Relaxed surfaces of In2Ti5N3 (R-3m)

Miller indices refer to the conventional cell with roughly a = 3.1 Å, c = 49.3 Å. A slab's termination, or an adsorbate's site, needn't be the most stable one. Unless it was free, the lattice is the bulk crystal's, which may come from another functional.

A (0001) slab (2 In, 3 N and 5 Ti atoms), relaxed in RPBE with the first 6 atoms held:
10
Lattice="3.1039 0 0 -1.552 2.6881 0 0 0 28.8617" pbc="T T F"
In 0 0 6.021
Ti 1.552 0.896 8.535
N 0 1.792 9.587
Ti 0 0 10.842
N 1.552 0.896 12.097
Ti 0 1.792 13.145
In 0 0 15.584
Ti 0 1.792 18.029
N 1.552 0.896 19.14
Ti 0 0 20.237

A (0001) slab with OH added as an adsorbate (1 H, 8 In, 12 N, 1 O and 20 Ti atoms), relaxed in RPBE with the first 24 atoms held:
42
Lattice="6.2079 0 0 -3.1039 5.3762 0 0 0 28.8617" pbc="T T F"
In 0 0 6.021
In 3.104 0 6.021
In -1.552 2.688 6.021
In 1.552 2.688 6.021
Ti 1.552 0.896 8.535
Ti 4.656 0.896 8.535
Ti 0 3.584 8.535
Ti 3.104 3.584 8.535
N 0 1.792 9.587
N 3.104 1.792 9.587
N -1.552 4.48 9.587
N 1.552 4.48 9.587
Ti 0 0 10.842
Ti 3.104 0 10.842
Ti -1.552 2.688 10.842
Ti 1.552 2.688 10.842
N 1.552 0.896 12.097
N 4.656 0.896 12.097
N 0 3.584 12.097
N 3.104 3.584 12.097
Ti 0 1.792 13.145
Ti 3.104 1.792 13.145
Ti -1.552 4.48 13.145
Ti 1.552 4.48 13.145
In 0.002 0.001 15.585
In 3.103 0.001 15.585
In -1.552 2.688 15.583
In 1.552 2.686 15.585
Ti 0.009 1.788 18.031
Ti 3.096 1.788 18.03
Ti -1.551 4.49 18.031
Ti 1.552 4.48 18.021
N 1.553 0.896 19.117
N 4.656 0.892 19.142
N 0.003 3.586 19.143
N 3.101 3.586 19.142
Ti 3.103 0.001 20.25
Ti -1.552 2.688 20.193
Ti 0.001 0.001 20.25
Ti 1.552 2.688 20.251
O 1.554 4.48 21.499
H 1.554 4.478 22.466

A (0001) slab with OH added as an adsorbate (1 H, 8 In, 12 N, 1 O and 20 Ti atoms), relaxed in RPBE with the first 24 atoms held:
42
Lattice="6.2079 0 0 -3.1039 5.3762 0 0 0 28.8617" pbc="T T F"
In 0 0 6.021
In 3.104 0 6.021
In -1.552 2.688 6.021
In 1.552 2.688 6.021
Ti 1.552 0.896 8.535
Ti 4.656 0.896 8.535
Ti 0 3.584 8.535
Ti 3.104 3.584 8.535
N 0 1.792 9.587
N 3.104 1.792 9.587
N -1.552 4.48 9.587
N 1.552 4.48 9.587
Ti 0 0 10.842
Ti 3.104 0 10.842
Ti -1.552 2.688 10.842
Ti 1.552 2.688 10.842
N 1.552 0.896 12.097
N 4.656 0.896 12.097
N 0 3.584 12.097
N 3.104 3.584 12.097
Ti 0 1.792 13.145
Ti 3.104 1.792 13.145
Ti -1.552 4.48 13.145
Ti 1.552 4.48 13.145
In 3.105 0.002 15.585
In 1.555 2.686 15.585
In 4.654 2.685 15.585
In -3.103 5.375 15.569
Ti 0.002 1.774 18.017
Ti -1.563 4.486 18.017
Ti 1.567 4.486 18.016
Ti 3.106 1.79 18.062
N 0.002 3.582 19.03
N 1.553 0.893 19.149
N 4.659 0.893 19.148
N 3.106 3.583 19.147
Ti -3.102 5.373 20.201
Ti -1.509 2.71 20.25
Ti 1.512 2.71 20.25
Ti 0.002 5.326 20.25
O 0.001 3.58 21.555
H 0.002 3.58 22.524
